Relaxed surfaces of MnCoFe (P-3m1)

Miller indices refer to the conventional cell with roughly a = 4.1 Å, c = 5.0 Å. A slab's termination, or an adsorbate's site, needn't be the most stable one. Unless it was free, the lattice is the bulk crystal's, which may come from another functional.

A (0001) slab (8 Co, 8 Fe and 8 Mn atoms), relaxed in r2SCAN:
24
Lattice="4.039 0 0 -2.0195 3.4979 0 0 0 33.9073" pbc="T T F"
Mn 0 2.332 7.118
Co 0 0 8.211
Fe 2.02 1.166 8.692
Fe 0 2.332 9.717
Co 0 0 10.534
Mn 2.02 1.166 11.396
Mn 0 2.332 12.261
Co 0 0 13.201
Fe 2.02 1.166 13.938
Fe 0 2.332 14.846
Co 0 0 15.609
Mn 2.02 1.166 16.534
Mn 0 2.332 17.373
Co 0 0 18.298
Fe 2.02 1.166 19.061
Fe 0 2.332 19.969
Co 0 0 20.707
Mn 2.02 1.166 21.646
Mn 0 2.332 22.511
Co 0 0 23.374
Fe 2.02 1.166 24.191
Fe 0 2.332 25.216
Co 0 0 25.697
Mn 2.02 1.166 26.789

A (10-12) slab (24 Co, 24 Fe and 24 Mn atoms), relaxed in r2SCAN:
72
Lattice="4.039 0 0 0 17.3349 0 0 0 24.7198" pbc="T T F"
Mn 0 6.454 7.035
Mn 0 15.121 7.035
Mn 2.02 8.037 7.112
Mn 2.02 16.704 7.112
Fe 2.02 2.137 7.199
Fe 2.02 10.804 7.199
Fe 0 3.646 7.256
Co 2.02 4.928 7.26
Fe 0 12.314 7.256
Co 2.02 13.596 7.26
Co 0 0.86 7.364
Co 0 9.527 7.364
Co 0 2.23 9.248
Fe 0 7.987 9.208
Co 0 10.898 9.248
Fe 0 16.654 9.208
Fe 2.02 0.822 9.28
Mn 2.02 3.698 9.278
Mn 0 5.174 9.255
Co 2.02 6.652 9.307
Fe 2.02 9.489 9.28
Mn 2.02 12.366 9.278
Mn 0 13.842 9.255
Co 2.02 15.319 9.307
Mn 0 0.88 11.33
Mn 2.02 2.324 11.332
Fe 2.02 5.211 11.301
Fe 0 6.686 11.342
Co 2.02 8.075 11.272
Mn 0 9.548 11.33
Mn 2.02 10.991 11.332
Fe 2.02 13.879 11.301
Fe 0 15.354 11.342
Co 2.02 16.742 11.272
Co 0 3.822 11.388
Co 0 12.49 11.388
Co 0 5.241 13.332
Co 0 13.908 13.332
Co 2.02 0.988 13.448
Fe 0 2.377 13.378
Fe 2.02 3.852 13.419
Mn 2.02 6.739 13.388
Mn 0 8.183 13.389
Co 2.02 9.656 13.448
Fe 0 11.044 13.378
Fe 2.02 12.519 13.419
Mn 2.02 15.406 13.388
Mn 0 16.85 13.389
Co 2.02 2.411 15.412
Mn 2.02 5.364 15.442
Fe 2.02 8.241 15.44
Co 2.02 11.079 15.412
Mn 2.02 14.032 15.442
Fe 2.02 16.909 15.44
Fe 0 1.076 15.512
Mn 0 3.889 15.465
Co 0 6.832 15.472
Fe 0 9.743 15.512
Mn 0 12.556 15.465
Co 0 15.5 15.472
Co 0 8.203 17.356
Co 0 16.871 17.356
Co 2.02 4.134 17.46
Fe 0 5.417 17.464
Fe 2.02 6.926 17.521
Co 2.02 12.802 17.46
Fe 0 14.084 17.464
Fe 2.02 15.593 17.521
Mn 2.02 1.026 17.608
Mn 2.02 9.694 17.608
Mn 0 2.609 17.685
Mn 0 11.276 17.685

A (01-11) slab (16 Co, 16 Fe and 16 Mn atoms), relaxed in r2SCAN:
48
Lattice="4.039 0 0 0 12.3966 0 0 0 24.467" pbc="T T F"
Mn 0 0.978 7.033
Mn 2.02 7.177 7.033
Co 2.02 3.272 7.203
Fe 0 5.056 7.245
Co 0 9.47 7.203
Fe 2.02 11.254 7.245
Co 2.02 0.836 8.601
Mn 0 2.966 8.618
Co 0 7.034 8.601
Mn 2.02 9.165 8.618
Fe 2.02 5.061 8.664
Fe 0 11.259 8.664
Fe 0 0.911 10.056
Mn 2.02 2.927 10.059
Co 0 5.059 10.052
Fe 2.02 7.109 10.056
Mn 0 9.126 10.059
Co 2.02 11.257 10.052
Fe 2.02 0.804 11.524
Mn 2.02 4.954 11.512
Fe 0 7.002 11.524
Mn 0 11.152 11.512
Co 0 2.835 11.551
Co 2.02 9.033 11.551
Co 0 0.837 12.916
Fe 2.02 2.867 12.943
Co 2.02 7.035 12.916
Fe 0 9.066 12.943
Mn 0 4.916 12.955
Mn 2.02 11.114 12.955
Mn 2.02 0.744 14.408
Fe 0 2.761 14.411
Co 2.02 4.811 14.415
Mn 0 6.943 14.408
Fe 2.02 8.959 14.411
Co 0 11.009 14.415
Mn 0 0.705 15.849
Fe 0 4.809 15.803
Mn 2.02 6.903 15.849
Fe 2.02 11.007 15.803
Co 2.02 2.836 15.866
Co 0 9.034 15.866
Fe 2.02 4.814 17.222
Fe 0 11.012 17.222
Co 2.02 0.4 17.264
Co 0 6.598 17.264
Mn 0 2.693 17.434
Mn 2.02 8.891 17.434

A (10-13) slab (28 Co, 28 Fe and 28 Mn atoms), relaxed in r2SCAN:
84
Lattice="4.039 0 0 0 23.3496 0 0 0 24.7671" pbc="T T F"
Mn 0 10.698 7.182
Mn 2.02 22.372 7.182
Co 0 0.654 7.632
Co 2.02 12.329 7.632
Fe 2.02 1.909 7.685
Fe 0 13.583 7.685
Fe 0 3.405 7.973
Fe 2.02 15.08 7.973
Co 2.02 4.673 8.193
Co 0 16.348 8.193
Mn 0 6.216 8.295
Mn 2.02 17.891 8.295
Mn 2.02 7.795 8.525
Mn 0 19.47 8.525
Co 0 9.115 9.117
Fe 2.02 10.44 9.087
Co 2.02 20.79 9.117
Fe 0 22.115 9.087
Fe 2.02 0.237 9.496
Fe 0 11.912 9.496
Co 0 1.655 9.705
Co 2.02 13.33 9.705
Mn 2.02 3.097 9.961
Mn 0 14.772 9.961
Mn 0 4.532 10.223
Mn 2.02 16.207 10.223
Co 2.02 5.99 10.474
Co 0 17.665 10.474
Fe 0 7.317 10.664
Fe 2.02 18.992 10.664
Fe 2.02 8.788 10.983
Fe 0 20.463 10.983
Co 0 10.185 11.214
Co 2.02 21.86 11.214
Mn 2.02 11.634 11.494
Mn 0 23.309 11.494
Mn 2.02 1.406 11.754
Mn 0 13.081 11.754
Co 0 2.849 12.094
Co 2.02 14.524 12.094
Fe 2.02 4.224 12.226
Fe 0 15.898 12.226
Fe 0 5.649 12.541
Fe 2.02 17.323 12.541
Co 2.02 7.023 12.673
Co 0 18.698 12.673
Mn 0 8.466 13.013
Mn 2.02 20.141 13.013
Mn 2.02 9.913 13.273
Mn 0 21.588 13.273
Co 0 11.362 13.553
Co 2.02 23.037 13.553
Fe 0 1.084 13.784
Fe 2.02 12.759 13.784
Fe 2.02 2.555 14.103
Fe 0 14.23 14.103
Co 0 3.882 14.294
Co 2.02 15.557 14.294
Mn 2.02 5.34 14.544
Mn 0 17.015 14.544
Mn 0 6.775 14.806
Mn 2.02 18.45 14.806
Co 2.02 8.217 15.062
Co 0 19.892 15.062
Fe 0 9.635 15.271
Fe 2.02 21.31 15.271
Co 2.02 0.757 15.65
Fe 2.02 11.107 15.68
Co 0 12.432 15.65
Fe 0 22.782 15.68
Mn 0 2.077 16.242
Mn 2.02 13.752 16.242
Mn 2.02 3.656 16.472
Mn 0 15.331 16.472
Co 0 5.199 16.574
Co 2.02 16.874 16.574
Fe 2.02 6.467 16.794
Fe 0 18.142 16.794
Fe 0 7.964 17.082
Co 2.02 9.218 17.135
Fe 2.02 19.639 17.082
Co 0 20.893 17.135
Mn 0 10.849 17.585
Mn 2.02 22.524 17.585
